Relaxed surfaces of CsFe2As2 (I4/mmm)

Miller indices refer to the conventional cell with roughly a = 4.0 Å, c = 15.1 Å. A slab's termination, or an adsorbate's site, needn't be the most stable one. Unless it was free, the lattice is the bulk crystal's, which may come from another functional.

A (001) slab (16 As, 8 Cs and 16 Fe atoms), relaxed in r2SCAN:
40
Lattice="5.7258 0 0 0 11.0942 0 0 0 31.6093" pbc="T T F"
Cs 2.863 2.774 8.52
Cs 2.863 8.321 8.52
As 2.863 0.001 10.542
As 2.863 5.548 10.542
As 0 2.774 10.618
As 0 8.321 10.618
Fe 1.428 1.327 11.978
Fe 4.298 1.327 11.978
Fe 1.428 4.221 11.978
Fe 4.298 4.221 11.978
Fe 1.428 6.874 11.978
Fe 4.298 6.874 11.978
Fe 1.428 9.768 11.978
Fe 4.298 9.768 11.978
As 2.863 2.774 13.328
As 2.863 8.321 13.328
As 0 0 13.41
As 0 5.547 13.41
Cs 2.863 0.001 15.842
Cs 0 2.774 15.768
Cs 2.863 5.548 15.842
Cs 0 8.321 15.768
As 2.863 2.775 18.2
As 2.863 8.322 18.2
As 0 0.001 18.281
As 0 5.548 18.281
Fe 1.435 1.448 19.631
Fe 4.291 1.448 19.631
Fe 1.435 4.101 19.632
Fe 4.291 4.101 19.632
Fe 1.435 6.995 19.631
Fe 4.291 6.995 19.631
Fe 1.435 9.648 19.632
Fe 4.291 9.648 19.632
As 2.863 0.001 20.992
As 2.863 5.548 20.992
As 0 2.774 21.067
As 0 8.321 21.067
Cs 0 0.001 23.089
Cs 0 5.548 23.089

A (001) slab (16 As, 8 Cs and 16 Fe atoms), relaxed in r2SCAN with the first 16 atoms held:
40
Lattice="5.7258 0 0 0 11.0942 0 0 0 29.3313" pbc="T T F"
Fe 1.431 1.328 12.055
Fe 4.294 1.328 12.055
Fe 1.432 4.22 12.055
Fe 4.294 4.22 12.055
Fe 1.431 6.875 12.055
Fe 4.294 6.875 12.055
Fe 1.432 9.767 12.055
Fe 4.294 9.767 12.055
As 2.863 2.774 13.407
As 2.863 8.321 13.407
As 0 0 13.488
As 0 5.547 13.488
Cs 0 2.774 15.843
Cs 0 8.321 15.843
Cs 2.863 0.001 15.92
Cs 2.863 5.548 15.92
Cs 0 0 8.515
Cs 0 5.548 8.515
Cs 2.863 2.774 8.561
Cs 2.863 8.321 8.561
As 2.863 0.001 10.594
As 2.863 5.548 10.594
As 0 2.774 10.682
As 0 8.321 10.682
As 2.863 2.776 18.212
As 2.863 8.323 18.212
As 0 0.003 18.339
As 0 5.55 18.339
Fe 1.43 1.478 19.663
Fe 4.296 1.478 19.663
Fe 1.428 4.074 19.662
Fe 4.298 4.074 19.662
Fe 1.43 7.025 19.663
Fe 4.296 7.025 19.663
Fe 1.428 9.621 19.662
Fe 4.298 9.621 19.662
As 2.863 0.001 20.941
As 2.863 5.549 20.941
As 0 2.775 21.103
As 0 8.322 21.103
